Relaxed surfaces of RbN10Hf9 (P-6m2)

Miller indices refer to the conventional cell with roughly a = 3.2 Å, c = 28.0 Å. A slab's termination, or an adsorbate's site, needn't be the most stable one. Unless it was free, the lattice is the bulk crystal's, which may come from another functional.

A (0001) slab (18 Hf, 20 N and 2 Rb atoms), relaxed in r2SCAN:
40
Lattice="3.2013 0 0 0 5.5449 0 0 0 43.8783" pbc="T T F"
Rb 0 0.07 8.009
N 0 1.821 10.299
N 1.601 4.639 10.252
Hf 1.601 0.926 11.232
Hf 0 3.682 11.156
N 1.601 2.778 12.693
N 0 5.533 12.708
Hf 0 1.848 14.013
Hf 1.601 4.614 14.002
N 1.601 0.92 15.219
N 0 3.694 15.219
Hf 1.601 2.769 16.612
Hf 0 5.541 16.611
N 1.601 0.92 18.018
N 0 3.693 18.017
Hf 0 1.845 19.293
Hf 1.601 4.617 19.292
N 1.601 2.77 20.537
N 0 5.542 20.536
Hf 1.601 0.921 21.939
Hf 0 3.694 21.939
N 1.601 2.769 23.342
N 0 5.543 23.341
Hf 0 1.845 24.586
Hf 1.601 4.618 24.586
N 1.601 0.92 25.861
N 0 3.693 25.861
Hf 1.601 2.769 27.268
Hf 0 5.542 27.266
N 1.601 0.921 28.659
N 0 3.692 28.66
Hf 0 1.842 29.877
Hf 1.601 4.621 29.865
N 0 0.006 31.185
N 1.601 2.761 31.17
Hf 0 3.698 32.646
Hf 1.601 0.91 32.722
N 0 1.866 33.626
N 1.601 4.593 33.579
Rb 1.601 2.843 35.869

A (10-10) slab (36 Hf, 40 N and 4 Rb atoms), relaxed in r2SCAN with the first 40 atoms held:
80
Lattice="3.2013 0 0 0 27.9783 0 0 0 29.7621" pbc="T T F"
Hf 1.601 3.278 12.571
N 1.601 7.271 12.571
N 1.601 10.068 12.571
Hf 1.601 13.989 12.571
N 1.601 17.91 12.571
N 1.601 20.707 12.571
Hf 1.601 24.7 12.571
Rb 0 0 13.495
N 0 4.73 13.495
Hf 0 8.665 13.495
N 0 12.585 13.495
N 0 15.394 13.495
Hf 0 19.313 13.495
N 0 23.248 13.495
N 1.601 2.288 14.419
Hf 1.601 6.049 14.419
Hf 1.601 11.339 14.419
Hf 1.601 16.639 14.419
Hf 1.601 21.93 14.419
N 1.601 25.69 14.419
Hf 0 3.278 15.343
N 0 7.271 15.343
N 0 10.068 15.343
Hf 0 13.989 15.343
N 0 17.91 15.343
N 0 20.707 15.343
Hf 0 24.7 15.343
Rb 1.601 0 16.267
N 1.601 4.73 16.267
Hf 1.601 8.665 16.267
N 1.601 12.585 16.267
N 1.601 15.394 16.267
Hf 1.601 19.313 16.267
N 1.601 23.248 16.267
N 0 2.288 17.191
Hf 0 6.049 17.191
Hf 0 11.339 17.191
Hf 0 16.639 17.191
Hf 0 21.93 17.191
N 0 25.69 17.191
Rb 0 0 7.535
N 1.601 2.304 8.903
N 1.601 25.675 8.903
Hf 0 3.203 9.746
Hf 0 24.775 9.746
Hf 0 13.989 10.044
Rb 1.601 0 10.605
N 1.601 12.561 10.718
N 1.601 15.417 10.718
N 1.601 4.815 10.812
N 1.601 23.163 10.812
N 0 2.316 11.627
N 0 25.662 11.627
Hf 0 5.955 11.742
Hf 0 11.389 11.741
Hf 0 16.589 11.741
Hf 0 22.024 11.742
Hf 1.601 3.447 17.986
Hf 1.601 24.531 17.986
N 1.601 7.28 18.113
N 1.601 10.076 18.11
N 1.601 17.902 18.11
N 1.601 20.698 18.113
Hf 1.601 13.989 18.187
Hf 0 8.66 18.98
N 0 12.561 19.049
N 0 15.417 19.049
Hf 0 19.318 18.98
N 0 4.712 19.067
N 0 23.266 19.067
Hf 1.601 6.066 19.863
Hf 1.601 11.243 19.873
Hf 1.601 16.735 19.873
Hf 1.601 21.912 19.863
N 0 7.236 20.882
N 0 10.074 20.877
N 0 17.904 20.877
N 0 20.742 20.882
Hf 1.601 8.646 21.536
Hf 1.601 19.332 21.536

A (10-11) slab (36 Hf, 40 N and 4 Rb atoms), relaxed in r2SCAN with the first 45 atoms held:
80
Lattice="3.2013 0 0 1.6007 28.1153 0 0 0 30.4537" pbc="T T F"
Rb 1.601 27.569 12.323
N 1.601 9.564 12.396
Hf 3.201 21.458 12.646
N 3.201 4.16 12.789
Hf 1.601 13.465 12.782
N 3.201 25.2 13.017
Hf 3.201 8.076 13.177
N 1.601 17.367 13.169
N 1.601 20.151 13.445
N 1.601 1.639 13.468
N 3.201 11.977 13.563
Hf 1.601 5.381 13.839
N 3.201 14.772 13.84
Hf 1.601 24.124 13.839
Hf 3.201 18.672 14.227
Hf 1.601 10.646 14.36
Hf 3.201 2.533 14.485
N 3.201 22.588 14.615
N 3.201 6.507 14.879
Hf 1.601 15.92 14.883
Rb 3.201 27.295 15.081
N 3.201 9.29 15.155
Hf 1.601 21.185 15.405
N 1.601 3.887 15.548
Hf 3.201 13.192 15.541
N 1.601 24.927 15.775
Hf 1.601 7.803 15.936
N 3.201 17.094 15.928
N 3.201 1.366 16.227
N 3.201 19.877 16.204
N 1.601 11.703 16.322
Hf 3.201 5.108 16.598
N 1.601 14.498 16.599
Hf 3.201 23.85 16.597
Hf 1.601 18.399 16.986
Hf 3.201 10.372 17.119
Hf 1.601 2.26 17.244
N 1.601 22.315 17.374
N 1.601 6.233 17.638
Hf 3.201 15.647 17.642
Rb 1.601 27.022 17.84
N 1.601 9.017 17.914
Hf 3.201 20.911 18.164
N 3.201 3.614 18.307
Hf 1.601 12.919 18.3
N 1.601 2.246 7.997
Rb 3.201 27.612 8.751
Hf 3.201 2.973 8.866
N 1.601 4.475 10.183
Hf 3.201 13.716 10.27
N 1.601 25.403 10.285
N 3.201 1.844 10.673
N 1.601 12.226 10.8
Hf 3.201 24.464 11.046
N 1.601 15.069 11.081
Hf 3.201 5.494 11.16
Hf 1.601 2.684 11.625
Hf 3.201 10.96 11.7
N 1.601 22.721 11.911
N 1.601 6.733 12.141
Hf 3.201 16.139 12.211
Hf 3.201 7.522 18.637
N 3.201 24.566 18.6
N 1.601 16.801 18.681
N 1.601 19.579 18.958
N 3.201 11.402 19.067
Hf 1.601 23.366 19.243
Hf 1.601 4.848 19.26
N 3.201 14.241 19.342
Hf 3.201 18.116 19.685
Hf 1.601 10.021 19.772
N 3.201 22.007 20.187
Hf 1.601 15.451 20.309
N 3.201 5.918 20.381
N 3.201 8.752 20.655
Hf 1.601 20.588 20.83
Hf 1.601 7.262 21.175
N 3.201 16.508 21.428
N 3.201 19.324 21.727
Hf 1.601 17.856 22.234

A (10-12) slab (36 Hf, 40 N and 4 Rb atoms), relaxed in r2SCAN with the first 40 atoms held:
80
Lattice="3.2013 0 0 0 28.5224 0 0 0 29.6131" pbc="T T F"
Hf 1.601 2.318 12.2
N 1.601 11.806 12.196
Hf 1.601 21.332 12.2
N 0 17.209 12.325
Rb 0 27.444 12.469
N 1.601 14.561 12.743
Hf 0 10.404 12.861
N 0 19.953 12.869
N 1.601 25.02 12.931
N 1.601 6.234 12.977
N 0 3.562 13.389
N 1.601 8.978 13.52
Hf 1.601 18.406 13.504
Hf 0 23.869 13.645
N 1.601 0.987 13.821
Hf 0 15.603 13.891
Hf 0 7.422 14.154
Hf 1.601 12.824 14.283
N 1.601 22.266 14.269
Hf 1.601 4.676 14.552
Hf 0 1.779 14.92
N 0 11.267 14.916
Hf 0 20.793 14.92
N 1.601 16.67 15.045
Rb 1.601 26.906 15.189
N 0 14.022 15.462
Hf 1.601 9.865 15.58
N 1.601 19.414 15.589
N 0 5.695 15.696
N 0 24.481 15.651
N 1.601 3.023 16.109
N 0 8.439 16.24
Hf 0 17.867 16.224
Hf 1.601 23.33 16.365
N 0 0.448 16.54
Hf 1.601 15.064 16.611
Hf 1.601 6.883 16.874
Hf 0 12.285 17.002
N 0 21.727 16.989
Hf 0 4.137 17.271
N 1.601 1.335 8.408
N 0 4.352 8.392
Rb 1.601 27.161 8.412
Hf 0 2.245 9.087
Hf 1.601 5.28 9.133
Hf 1.601 13.874 9.119
N 0 12.349 9.487
N 0 15.136 10.044
N 0 25.336 10.138
Hf 1.601 11.004 10.241
N 0 6.73 10.345
N 0 9.565 10.794
N 1.601 4.198 10.887
Hf 1.601 24.409 10.903
N 0 1.611 11.158
Hf 1.601 7.958 11.34
Hf 1.601 16.088 11.257
Hf 0 13.367 11.623
N 0 22.641 11.595
Hf 0 5.173 11.823
Hf 1.601 1.298 17.539
N 1.601 10.698 17.611
Hf 1.601 20.235 17.613
N 0 16.103 17.756
Hf 0 9.258 18.194
N 1.601 13.488 18.164
N 0 18.831 18.294
N 1.601 5.191 18.418
N 1.601 23.799 18.478
Rb 0 26.144 18.702
Hf 1.601 17.302 18.881
N 1.601 7.957 18.986
Hf 0 22.517 18.963
Hf 0 14.591 19.24
Hf 0 6.416 19.363
N 1.601 21.103 19.768
Hf 0 19.636 20.255
N 1.601 15.531 20.461
N 1.601 18.295 21.034
Hf 0 16.79 21.395

A (10-13) slab (36 Hf, 40 N and 4 Rb atoms), relaxed in r2SCAN with the first 38 atoms held:
80
Lattice="3.2013 0 0 1.6007 29.1884 0 0 0 29.3997" pbc="T T F"
Hf 1.601 15.686 12.229
N 3.201 25.151 12.151
Hf 3.201 12.882 12.36
N 1.601 11.273 12.846
Hf 1.601 23.939 12.755
N 1.601 5.653 13.103
N 3.201 22.284 13.227
N 3.201 2.954 13.265
Hf 3.201 9.815 13.376
N 1.601 0.35 13.455
N 3.201 16.641 13.477
N 1.601 13.965 13.646
Hf 1.601 20.757 13.737
N 1.601 8.334 13.9
N 3.201 19.322 14.274
Hf 3.201 6.726 14.386
Hf 1.601 3.955 14.527
Hf 3.201 1.036 14.623
Rb 3.201 26.818 14.575
Hf 1.601 17.722 14.763
N 1.601 24.361 14.808
Hf 3.201 14.896 14.887
Hf 1.601 12.092 15.017
Hf 3.201 23.149 15.412
N 3.201 10.483 15.503
N 3.201 4.863 15.761
N 1.601 2.164 15.922
N 1.601 21.494 15.884
Hf 1.601 9.025 16.034
N 1.601 15.851 16.135
N 1.601 28.749 16.112
N 3.201 13.175 16.304
Hf 3.201 19.967 16.394
N 3.201 7.544 16.558
N 1.601 18.532 16.932
Hf 1.601 5.936 17.044
Hf 3.201 3.165 17.184
Rb 1.601 26.028 17.232
Rb 3.201 27.47 7.562
N 1.601 0.976 7.934
N 3.201 4.057 8.369
Hf 3.201 1.869 8.651
Hf 1.601 4.945 9.189
N 1.601 25.642 9.322
Hf 1.601 13.592 9.935
Hf 3.201 24.676 10.067
N 3.201 12.03 10.159
N 3.201 6.338 10.501
N 3.201 1.207 10.703
N 1.601 22.932 10.666
Hf 1.601 10.645 10.819
N 1.601 3.785 10.869
N 3.201 14.736 10.991
N 3.201 9.151 11.241
Hf 3.201 21.57 11.215
Rb 1.601 27.705 11.396
Hf 1.601 7.486 11.615
N 1.601 20.063 11.567
Hf 1.601 1.784 11.795
Hf 3.201 4.684 11.882
Hf 3.201 18.591 12.22
Hf 1.601 0.354 17.186
Hf 3.201 16.926 17.364
Hf 1.601 14.095 17.507
N 3.201 23.464 17.529
Hf 3.201 11.286 17.746
Hf 1.601 22.176 17.912
N 1.601 9.671 18.162
N 1.601 4.104 18.426
Hf 3.201 8.175 18.584
N 3.201 20.631 18.58
N 3.201 15.09 18.752
N 1.601 12.432 18.936
Hf 1.601 19.109 18.973
N 1.601 6.801 19.25
Hf 3.201 5.236 19.48
N 3.201 17.748 19.676
Hf 1.601 16.188 19.919
Hf 3.201 13.532 20.184
N 1.601 14.483 21.086
